Relaxed structures from a DFT study of a free-standing (101) film of 5 cation layers cut from tetragonal (P42/nmc) Hf0.5Zr0.5O2; indexed on a 3.6 × 3.6 × 5.2 Å cell, Hf and Zr in alternate planes, with 4 HF taken up on each face per 45 Å² cell

They can include metastable forms, forms that only their symmetry keeps from distorting, and reference structures, such as a clean host or a free molecule. Many lattices were held, and may come from another functional. Learned potentials proposed many of the starting structures, and made any amorphous part.

A film (8 F, 8 H, 10 Hf, 40 O and 10 Zr atoms), relaxed in r2SCAN+rVV10:
76
Lattice="7.1594 0 0 3.5797 6.2971 0 0 0 31.1" pbc="T T F"
H 2.854 3.622 7.042
H 6.478 3.742 6.997
H 4.225 2.938 7.324
H 7.786 2.965 7.333
O 3.727 3.781 7.42
O 7.343 3.841 7.411
F 1.621 1.649 7.616
F 5.243 1.638 7.591
F 10.59 6.243 8.676
F 7.022 6.276 8.665
O 5.46 3.605 9.319
O 9.022 3.611 9.352
Zr 1.873 1.428 9.588
Zr 5.454 1.421 9.564
Hf 3.69 4.438 9.669
Hf 7.259 4.47 9.673
O 3.653 2.129 10.22
O 7.221 2.1 10.239
O 5.268 5.858 10.475
O 8.811 5.878 10.488
O 3.55 4.34 11.689
O 7.125 4.33 11.694
O 1.838 1.66 12.017
O 5.407 1.66 12.039
Hf 3.627 2.483 12.617
Hf 7.208 2.472 12.608
Zr 5.38 5.663 12.551
Zr 8.957 5.67 12.553
O 3.59 0.201 13.172
O 7.177 0.207 13.16
O 5.338 3.799 13.474
O 8.929 3.794 13.469
O 7.158 2.328 14.65
O 3.576 2.327 14.655
O 8.96 5.939 14.95
O 5.375 5.938 14.956
Zr 5.368 3.645 15.527
Zr 8.948 3.643 15.523
Hf 3.587 0.462 15.552
Hf 7.167 0.468 15.557
O 3.577 4.488 16.131
O 7.159 4.491 16.123
O 1.791 1.765 16.42
O 5.376 1.764 16.419
O 3.601 0.298 17.601
O 7.18 0.299 17.605
O 5.366 3.927 17.914
O 8.938 3.924 17.917
Zr 1.759 1.629 18.467
Zr 5.338 1.625 18.466
Hf 3.574 4.735 18.526
Hf 7.154 4.742 18.53
O 3.552 2.474 19.037
O 7.128 2.47 19.057
O 8.983 6.047 19.384
O 5.41 6.051 19.385
O 3.684 4.529 20.588
O 7.257 4.536 20.596
O 1.742 2.014 20.847
O 5.311 2.003 20.847
Zr 5.299 5.939 21.413
Zr 8.875 5.946 21.415
Hf 3.511 2.688 21.5
Hf 7.087 2.682 21.477
O 3.523 0.517 21.749
O 7.107 0.516 21.729
F 5.521 4.099 22.408
F 9.122 4.116 22.415
F 7.318 2.482 23.438
F 3.729 2.477 23.459
O 1.632 0.315 23.696
O 5.23 0.323 23.696
H 1.166 1.181 23.75
H 4.754 1.182 23.762
H 2.495 0.453 24.103
H 6.094 0.465 24.099

A film (8 F, 8 H, 10 Hf, 40 O and 10 Zr atoms), relaxed in r2SCAN+rVV10:
76
Lattice="7.1594 0 0 3.5797 6.2971 0 0 0 31.2" pbc="T T F"
H 4.295 4.616 6.988
H 7.892 4.624 6.991
H 4.273 3.108 7.315
H 7.856 3.117 7.321
O 3.76 3.939 7.419
O 7.349 3.952 7.421
F 1.574 1.603 7.71
F 5.165 1.601 7.698
F 7.009 6.232 8.755
F 10.581 6.219 8.756
O 5.474 3.59 9.416
O 9.048 3.593 9.429
Zr 5.461 1.416 9.646
Zr 1.882 1.419 9.657
Hf 3.701 4.424 9.777
Hf 7.277 4.434 9.777
O 3.662 2.114 10.31
O 7.236 2.103 10.316
O 5.25 5.856 10.573
O 8.819 5.863 10.578
O 3.555 4.326 11.792
O 7.132 4.323 11.793
O 1.843 1.653 12.124
O 5.419 1.653 12.133
Zr 5.384 5.662 12.646
Zr 8.963 5.665 12.647
Hf 3.636 2.468 12.719
Hf 7.216 2.465 12.715
O 3.599 0.197 13.265
O 7.181 0.198 13.262
O 5.348 3.794 13.574
O 8.931 3.793 13.572
O 3.584 2.32 14.756
O 7.164 2.321 14.753
O 5.384 5.936 15.058
O 8.964 5.937 15.056
Zr 5.376 3.641 15.626
Zr 8.956 3.641 15.625
Hf 3.594 0.458 15.662
Hf 7.174 0.46 15.662
O 3.585 4.485 16.229
O 7.166 4.485 16.229
O 1.801 1.763 16.527
O 5.381 1.763 16.526
O 3.608 0.294 17.71
O 7.188 0.294 17.71
O 5.37 3.924 18.022
O 8.951 3.924 18.023
Zr 1.766 1.625 18.573
Zr 5.346 1.625 18.573
Hf 3.582 4.735 18.637
Hf 7.162 4.734 18.637
O 3.558 2.469 19.156
O 7.138 2.471 19.152
O 5.414 6.047 19.493
O 8.995 6.047 19.493
O 3.687 4.531 20.703
O 7.268 4.53 20.701
O 1.743 2.006 20.956
O 5.326 2.009 20.957
Zr 5.307 5.941 21.523
Zr 8.887 5.94 21.523
Hf 3.517 2.682 21.597
Hf 7.097 2.683 21.602
O 3.534 0.515 21.847
O 7.113 0.514 21.851
F 5.543 4.109 22.525
F 9.118 4.105 22.524
F 3.743 2.478 23.556
F 7.321 2.477 23.56
O 1.652 0.317 23.807
O 5.228 0.316 23.807
H 1.182 1.18 23.869
H 4.759 1.18 23.866
H 2.517 0.457 24.211
H 6.092 0.455 24.212

A film (8 F, 8 H, 10 Hf, 40 O and 10 Zr atoms), relaxed in r2SCAN+rVV10:
76
Lattice="7.1594 0 0 3.5797 6.2971 0 0 0 31.3" pbc="T T F"
H 6.816 4.211 7.018
H 2.757 3.479 7.264
H 4.195 2.813 7.408
F 5.314 1.593 7.582
H 7.753 3.094 7.581
O 3.635 3.589 7.646
O 7.59 4.068 7.576
F 1.286 1.632 7.985
F 3.437 0.128 8.767
F 10.325 5.976 8.824
O 5.598 3.526 9.363
Zr 5.487 1.367 9.562
O 8.969 3.599 9.727
Hf 3.787 4.292 9.838
Zr 1.896 1.461 9.899
Hf 7.252 4.625 9.853
O 3.763 2.18 10.381
O 7.154 1.771 10.557
O 5.328 5.772 10.565
O 8.582 6.012 10.743
O 7.037 4.229 11.838
O 3.547 4.372 11.842
O 1.899 1.629 12.149
O 5.38 1.623 12.481
Zr 5.391 5.612 12.723
Hf 7.233 2.411 12.78
Zr 8.957 5.71 12.763
Hf 3.634 2.526 12.855
O 3.55 0.112 13.408
O 7.222 0.188 13.363
O 8.926 3.775 13.63
O 5.247 3.836 13.705
O 7.145 2.332 14.834
O 3.539 2.301 14.863
O 8.95 5.929 15.123
O 5.373 5.925 15.211
Hf 7.161 0.46 15.736
Zr 8.935 3.638 15.704
Hf 3.584 0.443 15.768
Zr 5.347 3.637 15.756
O 3.552 4.488 16.283
O 7.152 4.47 16.361
O 5.353 1.74 16.622
O 1.781 1.767 16.613
O 3.584 0.29 17.832
O 7.187 0.267 17.789
O 5.291 3.925 18.108
O 8.97 3.964 18.108
Zr 1.724 1.577 18.63
Zr 5.326 1.618 18.689
Hf 7.136 4.68 18.722
Hf 3.544 4.775 18.759
O 7.133 2.507 18.985
O 3.489 2.452 19.334
O 5.379 5.981 19.601
O 9.037 6.105 19.658
O 7.425 4.397 20.776
O 5.384 2.292 20.928
O 3.603 4.571 20.889
O 1.599 1.909 20.997
Hf 3.465 2.586 21.483
Zr 5.202 6.038 21.617
O 3.547 0.519 21.711
Zr 8.872 5.722 21.711
Hf 7.064 2.682 21.868
O 6.984 0.55 22.044
F 9.144 3.781 22.672
F 5.706 4.316 22.709
O 4.181 2.297 23.597
H 4.587 1.379 23.732
F 8.572 6.208 23.7
O 1.721 0.504 23.831
F 7.108 2.491 23.841
H 4.785 2.944 23.988
H 1.071 1.191 24.092
H 2.555 0.672 24.282

A film (8 F, 8 H, 10 Hf, 40 O and 10 Zr atoms), relaxed in r2SCAN+rVV10:
76
Lattice="7.1594 0 0 3.5797 6.2971 0 0 0 31.7" pbc="T T F"
H 7.012 4.211 7.005
H 2.844 3.515 7.219
H 4.234 2.73 7.36
F 5.369 1.487 7.544
H 7.839 3.015 7.578
O 3.724 3.532 7.616
O 7.757 3.997 7.578
F 1.271 1.508 8.026
F 7.092 6.286 8.75
F 10.334 5.825 8.843
O 5.729 3.415 9.33
Zr 5.588 1.257 9.517
O 9.05 3.498 9.768
Hf 3.898 4.15 9.827
Zr 1.981 1.366 9.903
Hf 7.344 4.528 9.88
O 3.864 2.068 10.248
O 5.4 5.664 10.535
O 7.223 1.644 10.596
O 8.61 5.957 10.805
O 3.684 4.206 11.825
O 7.062 4.121 11.881
O 2.046 1.555 12.135
O 5.404 1.603 12.587
Zr 5.438 5.505 12.662
Hf 7.341 2.265 12.776
Zr 8.987 5.692 12.814
Hf 3.685 2.502 13.009
O 0.132 0.114 13.162
O 3.547 0.011 13.544
O 9.041 3.743 13.664
O 5.194 3.863 13.858
O 7.35 2.169 14.806
O 3.567 2.274 15.052
O 9.057 6.018 15.154
O 5.282 5.94 15.431
Zr 8.9 3.556 15.726
Hf 3.591 0.317 15.78
Zr 5.246 3.752 15.898
Hf 7.153 0.532 16.036
O 7.166 4.463 16.116
O 3.427 4.497 16.568
O 5.593 1.898 16.793
O 1.686 1.813 16.851
O 3.832 0.187 17.802
O 7.159 0.35 18.132
O 5.378 4.242 18.166
O 8.751 3.966 18.359
Zr 5.267 1.568 18.775
Hf 3.458 4.678 18.835
Zr 1.599 1.814 18.887
O 3.538 2.534 19.014
Hf 7.07 4.89 19.054
O 6.926 2.614 19.558
O 2.093 0.057 19.878
O 8.894 6.059 19.858
O 3.951 4.457 20.828
O 1.758 2.5 21.122
O 7.153 4.706 21.194
O 5.095 2.003 21.295
Hf 6.98 2.718 21.747
Zr 5.23 5.878 21.814
O 7.095 0.622 21.889
Zr 8.667 6.205 21.874
Hf 3.426 2.855 22.132
O 3.284 0.699 22.382
F 5.4 4.018 22.891
F 9.487 4.559 22.88
F 7.619 2.633 23.637
O 1.242 0.169 24.129
O 5.287 0.626 24.076
H 1.124 1.147 24.085
F 3.586 2.605 24.102
H 4.736 1.41 24.311
H 6.157 0.692 24.485
H 2.008 0.023 24.695
